Relaxed crystal structures

Tb2Ge2O7 (P41212), relaxed in r2SCAN:
{"group": "P4_12_12", "cell": {"a": 6.834, "c": 12.456}, "sites": [["Tb", "8b", 0.8754, 0.352, 0.1351], ["Ge", "8b", 0.9006, 0.1533, 0.62], ["O", "4a", 0.3038, 0.3038, 0], ["O", "8b", 0.0764, -0.0301, 0.624], ["O", "8b", 0.0626, 0.3379, 0.5716], ["O", "8b", 0.686, 0.1431, 0.5453]]}

Tb2Ge2O7 (C2/m), relaxed in r2SCAN:
{"group": "C2/m", "cell": {"a": 7.041, "b": 9.163, "c": 4.96, "beta": 101.99}, "sites": [["Tb", "4g", 0, 0.305, 0], ["Ge", "4i", 0.2283, 0, 0.4114], ["O", "2c", 0, 0, 0.5], ["O", "4i", 0.3963, 0, 0.7239], ["O", "8j", 0.2406, 0.1572, 0.2152]]}
